Relaxed structures from a DFT study of the reaction Ge2H6(g) → GeH3* + GeH3* (dissociative adsorption) at the two atoms of one dimer (bare Si and bare Si) on otherwise H-covered Si(001)-2×1, with one Sb atom in the nearest like top site that isn't bonded to the site

They can include metastable forms and reference structures, such as a clean host or a free molecule. Learned potentials proposed many of the starting structures, and made any amorphous part.

A slab (Ge2H51SbSi111), relaxed in r2SCAN+rVV10 with the first 64 atoms held:
165
Lattice="15.3748 0 0 0 15.3748 0 0 0 27.5" pbc="T T F"
H 1.922 0.789 6
H 5.766 0.789 6
H 9.609 0.789 6
H 13.453 0.789 6
H 1.922 3.055 6
H 5.766 3.055 6
H 9.609 3.055 6
H 13.453 3.055 6
H 1.922 4.633 6
H 5.766 4.633 6
H 9.609 4.633 6
H 13.453 4.633 6
H 1.922 6.899 6
H 5.766 6.899 6
H 9.609 6.899 6
H 13.453 6.899 6
H 1.922 8.476 6
H 5.766 8.476 6
H 9.609 8.476 6
H 13.453 8.476 6
H 1.922 10.742 6
H 5.766 10.742 6
H 9.609 10.742 6
H 13.453 10.742 6
H 1.922 12.32 6
H 5.766 12.32 6
H 9.609 12.32 6
H 13.453 12.32 6
H 1.922 14.586 6
H 5.766 14.586 6
H 9.609 14.586 6
H 13.453 14.586 6
Si 1.922 1.922 6.968
Si 5.766 1.922 6.968
Si 9.609 1.922 6.968
Si 13.453 1.922 6.968
Si 1.922 5.766 6.968
Si 5.766 5.766 6.968
Si 9.609 5.766 6.968
Si 13.453 5.766 6.968
Si 1.922 9.609 6.968
Si 5.766 9.609 6.968
Si 9.609 9.609 6.968
Si 13.453 9.609 6.968
Si 1.922 13.453 6.968
Si 5.766 13.453 6.968
Si 9.609 13.453 6.968
Si 13.453 13.453 6.968
Si 0 1.922 8.327
Si 3.844 1.922 8.327
Si 7.687 1.922 8.327
Si 11.531 1.922 8.327
Si 0 5.766 8.327
Si 3.844 5.766 8.327
Si 7.687 5.766 8.327
Si 11.531 5.766 8.327
Si 0 9.609 8.327
Si 3.844 9.609 8.327
Si 7.687 9.609 8.327
Si 11.531 9.609 8.327
Si 0 13.453 8.327
Si 3.844 13.453 8.327
Si 7.687 13.453 8.327
Si 11.531 13.453 8.327
Si 3.878 0 9.685
Si 7.658 0 9.686
Si 11.565 -0.001 9.684
Si 15.344 0 9.683
Si 3.874 3.844 9.685
Si 7.651 3.842 9.681
Si 11.567 3.842 9.682
Si 15.336 3.846 9.689
Si 3.875 7.687 9.684
Si 7.663 7.687 9.685
Si 11.57 7.688 9.684
Si 15.34 7.687 9.685
Si 3.871 11.531 9.683
Si 7.651 11.532 9.68
Si 11.566 11.532 9.681
Si 15.335 11.529 9.687
Si 9.609 3.837 10.945
Si 9.607 11.537 10.945
Si 1.923 0.001 10.959
Si 9.613 0.001 10.962
Si 1.92 3.846 10.96
Si 1.921 7.687 10.959
Si 9.617 7.684 10.962
Si 1.918 11.531 10.958
Si 5.769 -0.002 11.127
Si 5.765 3.843 11.126
Si 13.447 3.852 11.137
Si 5.769 7.687 11.119
Si 13.456 7.689 11.132
Si 5.761 11.534 11.12
Si 13.446 11.522 11.136
Si 13.456 15.373 11.123
Si 1.922 1.923 12.276
Si 9.619 1.929 12.272
Si 9.652 5.749 12.266
Si 1.92 5.767 12.279
Si 1.916 9.609 12.276
Si 9.648 9.617 12.264
Si 9.613 13.449 12.271
Si 1.921 13.453 12.274
Si 5.763 1.922 12.53
Si 13.453 1.919 12.523
Si 5.761 5.77 12.525
Si 13.431 5.775 12.545
Si 5.757 9.609 12.517
Si 13.428 9.601 12.546
Si 5.766 13.45 12.529
Si 13.451 13.452 12.525
Si 7.806 1.895 13.747
Si 7.817 5.76 13.723
Si 7.8 9.655 13.732
Si 0.108 1.923 13.768
Si 3.734 1.922 13.772
Si 11.425 1.92 13.768
Si 0.101 5.769 13.767
Si 3.735 5.768 13.775
Si 11.405 5.853 13.81
Si 11.404 9.531 13.811
Si 0.099 9.608 13.766
Si 3.732 9.612 13.768
Si 7.8 13.438 13.764
Si 11.424 13.443 13.767
Si 0.107 13.452 13.767
Si 3.734 13.453 13.767
Si 8.693 7.711 14.678
Si 0.716 0 14.986
Si 3.125 -0.001 14.988
Si 0.714 3.847 14.987
Si 3.124 3.844 14.991
Si 10.919 3.868 14.984
Si 0.709 7.689 14.988
Si 3.116 7.692 14.986
Si 0.713 11.529 14.986
Si 3.122 11.533 14.987
Si 8.438 11.533 14.988
Si 10.845 11.505 14.978
Si 8.404 15.357 14.976
Si 10.813 15.369 14.983
Si 10.985 7.692 15.282
Sb 8.291 3.838 15.414
H 7.875 7.837 16.265
H 0.183 -0.001 16.381
H 7.86 0.004 16.368
H 0.182 3.843 16.383
H 3.661 3.845 16.386
H 11.524 3.841 16.352
H 0.184 7.689 16.385
H 3.643 7.701 16.385
H 0.182 11.532 16.381
H 3.659 11.53 16.381
H 7.877 11.504 16.373
H 11.355 11.533 16.382
H 3.66 15.373 16.383
H 11.342 15.372 16.38
H 5.968 6.307 16.621
Ge 6.979 7.136 17.4
H 9.817 5.729 17.984
H 6.304 8.354 18.026
Ge 8.546 5.949 18.785
H 7.917 4.625 19.188
H 8.834 6.8 20.014

A slab (Ge2H51SbSi111), relaxed in r2SCAN+rVV10 with the first 64 atoms held:
165
Lattice="15.3748 0 0 0 15.3748 0 0 0 27.5" pbc="T T F"
H 1.922 0.789 6
H 5.766 0.789 6
H 9.609 0.789 6
H 13.453 0.789 6
H 1.922 3.055 6
H 5.766 3.055 6
H 9.609 3.055 6
H 13.453 3.055 6
H 1.922 4.633 6
H 5.766 4.633 6
H 9.609 4.633 6
H 13.453 4.633 6
H 1.922 6.899 6
H 5.766 6.899 6
H 9.609 6.899 6
H 13.453 6.899 6
H 1.922 8.476 6
H 5.766 8.476 6
H 9.609 8.476 6
H 13.453 8.476 6
H 1.922 10.742 6
H 5.766 10.742 6
H 9.609 10.742 6
H 13.453 10.742 6
H 1.922 12.32 6
H 5.766 12.32 6
H 9.609 12.32 6
H 13.453 12.32 6
H 1.922 14.586 6
H 5.766 14.586 6
H 9.609 14.586 6
H 13.453 14.586 6
Si 1.922 1.922 6.968
Si 5.766 1.922 6.968
Si 9.609 1.922 6.968
Si 13.453 1.922 6.968
Si 1.922 5.766 6.968
Si 5.766 5.766 6.968
Si 9.609 5.766 6.968
Si 13.453 5.766 6.968
Si 1.922 9.609 6.968
Si 5.766 9.609 6.968
Si 9.609 9.609 6.968
Si 13.453 9.609 6.968
Si 1.922 13.453 6.968
Si 5.766 13.453 6.968
Si 9.609 13.453 6.968
Si 13.453 13.453 6.968
Si 0 1.922 8.327
Si 3.844 1.922 8.327
Si 7.687 1.922 8.327
Si 11.531 1.922 8.327
Si 0 5.766 8.327
Si 3.844 5.766 8.327
Si 7.687 5.766 8.327
Si 11.531 5.766 8.327
Si 0 9.609 8.327
Si 3.844 9.609 8.327
Si 7.687 9.609 8.327
Si 11.531 9.609 8.327
Si 0 13.453 8.327
Si 3.844 13.453 8.327
Si 7.687 13.453 8.327
Si 11.531 13.453 8.327
Si 3.874 0 9.683
Si 7.655 0.001 9.686
Si 11.562 0 9.685
Si 15.34 0 9.686
Si 3.881 3.845 9.687
Si 7.651 3.843 9.682
Si 11.57 3.841 9.676
Si 15.346 3.843 9.684
Si 3.878 7.687 9.686
Si 7.653 7.687 9.69
Si 11.553 7.687 9.69
Si 15.342 7.687 9.686
Si 3.879 11.53 9.684
Si 7.652 11.532 9.681
Si 11.573 11.534 9.673
Si 15.346 11.532 9.683
Si 9.615 3.831 10.937
Si 9.619 11.543 10.933
Si 1.921 0.001 10.959
Si 9.609 0.002 10.963
Si 1.925 3.845 10.96
Si 1.922 7.687 10.961
Si 9.602 7.683 10.98
Si 1.925 11.531 10.959
Si 5.762 -0.001 11.123
Si 13.449 -0.001 11.128
Si 5.768 3.85 11.137
Si 13.454 3.838 11.123
Si 5.764 7.687 11.136
Si 13.446 7.688 11.123
Si 5.765 11.526 11.129
Si 13.456 11.538 11.12
Si 1.92 1.923 12.276
Si 9.608 1.93 12.272
Si 9.585 5.735 12.276
Si 1.924 5.765 12.279
Si 1.924 9.61 12.276
Si 9.586 9.633 12.265
Si 9.606 13.449 12.267
Si 1.92 13.453 12.275
Si 5.759 1.92 12.526
Si 13.448 1.921 12.532
Si 5.77 5.77 12.55
Si 13.459 5.762 12.519
Si 5.769 9.608 12.541
Si 13.461 9.615 12.517
Si 5.76 13.451 12.522
Si 13.449 13.452 12.532
Si 7.795 1.901 13.747
Si 0.107 1.922 13.77
Si 3.732 1.923 13.772
Si 11.411 1.917 13.771
Si 11.429 5.711 13.763
Si 0.107 5.762 13.768
Si 3.732 5.769 13.782
Si 7.806 5.82 13.788
Si 0.108 9.614 13.766
Si 3.733 9.608 13.776
Si 7.801 9.591 13.784
Si 11.434 9.672 13.759
Si 7.79 13.439 13.755
Si 0.107 13.453 13.768
Si 3.732 13.452 13.768
Si 11.413 13.453 13.767
Si 10.49 7.696 14.525
Si 0.716 0 14.989
Si 3.124 -0.001 14.989
Si 0.715 3.842 14.991
Si 3.124 3.844 14.996
Si 10.836 3.821 15.029
Si 0.701 7.689 14.983
Si 3.106 7.69 14.994
Si 0.716 11.533 14.989
Si 3.124 11.532 14.991
Si 8.37 11.528 14.991
Si 10.775 11.554 15.007
Si 8.386 15.358 14.967
Si 10.794 15.37 14.986
Si 8.286 7.709 15.118
Sb 8.215 3.835 15.437
H 0.179 -0.001 16.382
H 0.174 3.844 16.383
H 3.657 3.84 16.391
H 11.493 3.84 16.369
H 0.161 7.689 16.375
H 3.605 7.695 16.399
H 0.176 11.531 16.381
H 3.657 11.535 16.386
H 7.841 11.545 16.387
H 11.331 11.533 16.391
H 3.659 15.373 16.383
H 7.843 15.372 16.358
H 11.328 15.37 16.38
H 5.905 6.117 16.921
H 5.957 8.534 17.463
H 9.252 5.848 18.014
Ge 6.227 7.137 18.011
H 9.249 8.25 18.609
Ge 8.501 6.933 18.779
H 5.264 6.892 19.177
H 8.512 6.56 20.263
